Relaxed point defects in GaSe (P63mc)

Each is one defect in a periodic cell, named by the atoms that it adds and removes. Nearby atoms may have rearranged, and its site needn't be the most stable one. Unless it was free, the lattice is the bulk crystal's, which may come from another functional.

One Se vacancy (Ga56Se55), relaxed in r2SCAN+D4:
111
Lattice="-9.3918 -3.2534 0 7.5134 -6.5068 0 0 0 32.3018" pbc="T T T"
Ga 0 0 0.035
Ga -3.756 -6.509 0.051
Ga 0.001 -6.508 0.053
Ga 3.757 -6.505 0.053
Ga -5.637 -3.253 0.051
Ga -1.877 -3.251 0.051
Ga 1.877 -3.253 0.053
Ga -3.753 -6.508 2.483
Ga 0 -6.508 2.486
Ga 3.757 -6.506 2.486
Ga -5.639 -3.256 2.483
Ga 1.877 -3.253 2.486
Ga -1.879 -3.249 2.483
Ga 0 0 2.463
Se -0.009 -8.682 3.634
Se -5.632 -5.426 3.636
Se -1.877 -5.418 3.636
Se 1.878 -5.422 3.642
Se 5.645 -5.427 3.634
Se -3.761 -2.17 3.636
Se -0.001 -2.158 3.634
Se -3.67 -6.576 6.941
Se -0.035 -6.616 6.934
Se 3.869 -6.483 6.934
Se -5.738 -3.294 6.941
Se 1.802 -3.168 6.934
Se -1.862 -3.144 6.941
Ga 1.939 -7.607 8.031
Ga -0.044 -4.383 8.031
Ga -3.757 -4.338 8.038
Ga 3.74 -4.277 8.031
Ga -1.862 -7.924 8.076
Ga -7.81 -4.186 8.076
Ga -1.598 -0.903 8.076
Ga -1.872 -7.674 10.528
Ga 1.905 -7.59 10.46
Ga -0.012 -4.362 10.46
Ga -7.588 -4.302 10.528
Ga -3.757 -4.338 10.465
Ga 3.742 -4.315 10.46
Ga -1.81 -1.038 10.528
Se -3.751 -6.508 11.61
Se 0.011 -6.527 11.619
Se 3.769 -6.488 11.619
Se -5.639 -3.258 11.61
Se 1.856 -3.253 11.619
Se -1.88 -3.248 11.61
Se 0 0 11.819
Se -1.879 -7.588 15.016
Se 1.878 -7.591 15.009
Se -7.51 -4.339 15.016
Se -3.757 -4.338 15.007
Se 0 -4.338 15.009
Se 3.756 -4.338 15.009
Se -1.881 -1.087 15.016
Ga -3.76 -6.505 16.166
Ga 0.002 -6.505 16.167
Ga 3.754 -6.506 16.167
Ga -5.632 -3.252 16.166
Ga -1.879 -3.257 16.166
Ga 1.879 -3.256 16.167
Ga 0 0 16.165
Ga -3.759 -6.505 18.598
Ga 0.001 -6.506 18.598
Ga 3.755 -6.506 18.598
Ga -5.633 -3.252 18.598
Ga -1.879 -3.256 18.598
Ga 1.878 -3.255 18.598
Ga 0 0 18.596
Se -1.879 -7.591 19.75
Se -7.513 -4.338 19.75
Se -1.878 -1.085 19.75
Se 1.878 -7.591 19.754
Se -3.757 -4.338 19.755
Se 0 -4.338 19.754
Se 3.757 -4.338 19.754
Se -3.757 -6.507 23.095
Se 0 -6.507 23.095
Se 3.757 -6.507 23.095
Se -5.635 -3.253 23.095
Se -1.878 -3.253 23.095
Se 1.878 -3.253 23.095
Se 0 0 23.095
Ga 0 -8.676 24.249
Ga -5.635 -5.422 24.249
Ga -1.878 -5.422 24.249
Ga 1.878 -5.422 24.249
Ga 5.635 -5.422 24.249
Ga -3.757 -2.169 24.249
Ga 0 -2.169 24.249
Ga 0 -8.676 26.681
Ga -5.635 -5.422 26.681
Ga -1.878 -5.422 26.681
Ga 1.878 -5.422 26.681
Ga 5.635 -5.422 26.681
Ga -3.757 -2.169 26.681
Ga 0 -2.169 26.681
Se -3.757 -6.507 27.836
Se 0 -6.507 27.836
Se 3.756 -6.507 27.836
Se -5.635 -3.254 27.836
Se -1.879 -3.253 27.836
Se 1.879 -3.254 27.836
Se 0 0 27.836
Se 0.003 -8.673 31.192
Se -5.635 -5.423 31.201
Se -1.877 -5.422 31.201
Se 1.878 -5.422 31.201
Se 5.631 -5.421 31.192
Se -3.757 -2.168 31.201
Se 0.001 -2.172 31.192
